Relaxed crystal structures

Sb2OSe2 (C2/m), relaxed in vdW-DF-cx:
{"group": "C2/m", "cell": {"a": 11.157, "b": 4.102, "c": 10.46, "beta": 104.47}, "sites": [["Sb", "4i", 0.1074, 0, 0.3778], ["Sb", "4i", 0.203, 0, 0.8668], ["O", "4i", 0.2509, 0, 0.0685], ["Se", "4i", 0.3471, 0, 0.4107], ["Se", "4i", 0.4249, 0, 0.8156]]}

PbSbO2I (Cmcm), relaxed in vdW-DF-cx:
{"group": "Cmcm", "cell": {"a": 5.768, "b": 13.299, "c": 5.584}, "sites": [["Pb", "4c", 0, 0.3965, 0.25], ["Sb", "4c", 0, 0.0734, 0.25], ["I", "4c", 0, 0.7453, 0.25], ["O", "8e", 0.2245, 0, 0]]}

TlSbO2 (C2/c), relaxed in vdW-DF-cx:
{"group": "C2/c", "cell": {"a": 7.344, "b": 10.136, "c": 5.462, "beta": 128.13}, "sites": [["Tl", "4e", 0, 0.6474, 0.25], ["Sb", "4e", 0, 0.0902, 0.25], ["O", "8f", 0.2157, 0.9777, 0.2242]]}

Tl2PbSb2O5 (Imm2), relaxed in vdW-DF-cx:
{"group": "Imm2", "cell": {"a": 19.228, "b": 4.084, "c": 4.976}, "sites": [["Pb", "2a", 0, 0, 0.243], ["Sb", "4c", 0.5965, 0, 0.2868], ["Tl", "4c", 0.1895, 0, 0.3134], ["O", "2b", 0, 0.5, 0.0133], ["O", "4c", 0.0844, 0, 0.9203], ["O", "4c", 0.6807, 0, 0.5067]]}

Tl2PbSb2O5 (Cm), no spin, relaxed in vdW-DF-cx:
{"group": "Cm", "cell": {"a": 12.023, "b": 5.993, "c": 7.639, "beta": 129.37}, "sites": [["Tl", "2a", 0, 0, 0], ["Tl", "2a", 0.3895, 0, 0.5909], ["Pb", "2a", 0.6124, 0, 0.3982], ["Sb", "2a", 0.1393, 0, 0.6924], ["Sb", "2a", 0.7631, 0, 0.1422], ["O", "2a", 0.9808, 0, 0.3534], ["O", "4b", 0.225, 0.2734, 0.2833], ["O", "4b", 0.2479, 0.2384, 0.688]]}

PbSbO2I (I4mm), no spin, relaxed in vdW-DF-cx:
{"group": "I4mm", "cell": {"a": 3.942, "c": 13.489}, "sites": [["Pb", "2a", 0, 0, 0], ["Sb", "2a", 0, 0, 0.322], ["O", "4b", 0, 0.5, 0.3928], ["I", "2a", 0, 0, 0.654]]}

PbSbO2I (C2/m), relaxed in vdW-DF-cx:
{"group": "C2/m", "cell": {"a": 14.023, "b": 4.052, "c": 7.877, "beta": 107.41}, "sites": [["Pb", "4i", 0.3488, 0, 0.6717], ["Sb", "4i", 0.3289, 0, 0.1651], ["O", "4i", 0.7621, 0, 0.1057], ["O", "4i", 0.2523, 0, 0.3483], ["I", "2a", 0, 0, 0], ["I", "2c", 0, 0, 0.5]]}

PbSbO2I (C2/m), no spin, relaxed in vdW-DF-cx:
{"group": "C2/m", "cell": {"a": 13.992, "b": 4.074, "c": 7.8, "beta": 105.13}, "sites": [["Pb", "4i", 0.3471, 0, 0.4269], ["Sb", "4i", 0.3295, 0, 0.9162], ["O", "4i", 0.7659, 0, 0.9118], ["O", "4i", 0.2529, 0, 0.6555], ["I", "4i", 0.0088, 0, 0.2549]]}

Tl2PbSb2O5 (Cm), no spin, relaxed in vdW-DF-cx:
{"group": "Cm", "cell": {"a": 20.261, "b": 4.048, "c": 5.026, "beta": 106.86}, "sites": [["Tl", "2a", 0.854, 0, 0.164], ["Tl", "2a", 0.6408, 0, 0.8811], ["Pb", "2a", 0.2316, 0, 0.5084], ["Sb", "2a", 0.4412, 0, 0.7233], ["Sb", "2a", 0.0344, 0, 0.2497], ["O", "2a", 0.3545, 0, 0.8242], ["O", "2a", 0.9612, 0, 0.8647], ["O", "2a", 0.5185, 0, 0.1013], ["O", "2a", 0.1201, 0, 0.1435], ["O", "2a", 0.7419, 0, 0.2787]]}

Tl3Sb2O4F (Cm), relaxed in vdW-DF-cx:
{"group": "Cm", "cell": {"a": 21.036, "b": 4.131, "c": 4.973, "beta": 105.56}, "sites": [["Tl", "2a", 0.86, 0, 0.143], ["Tl", "2a", 0.6311, 0, 0.8389], ["Tl", "2a", 0.2309, 0, 0.5072], ["Sb", "2a", 0.445, 0, 0.7199], ["Sb", "2a", 0.0374, 0, 0.228], ["O", "2a", 0.3653, 0, 0.8461], ["O", "2a", 0.9636, 0, 0.8595], ["O", "2a", 0.5217, 0, 0.0845], ["O", "2a", 0.118, 0, 0.1066], ["F", "2a", 0.7386, 0, 0.2012]]}

PbSbO2I (I4mm), relaxed in r2SCAN+rVV10:
{"group": "I4mm", "cell": {"a": 3.93, "c": 13.756}, "sites": [["Pb", "2a", 0, 0, 0], ["Sb", "2a", 0, 0, 0.3255], ["O", "4b", 0, 0.5, 0.3933], ["I", "2a", 0, 0, 0.6511]]}

Tl2PbSb2O5 (Cm), no spin, relaxed in vdW-DF-cx:
{"group": "Cm", "cell": {"a": 20.36, "b": 4.107, "c": 4.945, "beta": 104.34}, "sites": [["Tl", "2a", 0.8534, 0, 0.157], ["Tl", "2a", 0.2362, 0, 0.517], ["Pb", "2a", 0.6474, 0, 0.8813], ["Sb", "2a", 0.4437, 0, 0.7048], ["Sb", "2a", 0.036, 0, 0.2114], ["O", "2a", 0.3615, 0, 0.8373], ["O", "2a", 0.9636, 0, 0.8454], ["O", "2a", 0.5242, 0, 0.0686], ["O", "2a", 0.1182, 0, 0.0704], ["O", "2a", 0.738, 0, 0.2187]]}

PbSbO2I (Cmmm), relaxed in vdW-DF-cx:
{"group": "Cmmm", "cell": {"a": 13.412, "b": 5.574, "c": 5.735}, "sites": [["Pb", "4h", 0.149, 0, 0.5], ["Sb", "4g", 0.3244, 0, 0], ["O", "8m", 0.25, 0.25, 0.2265], ["I", "2a", 0, 0, 0], ["I", "2c", 0.5, 0, 0.5]]}
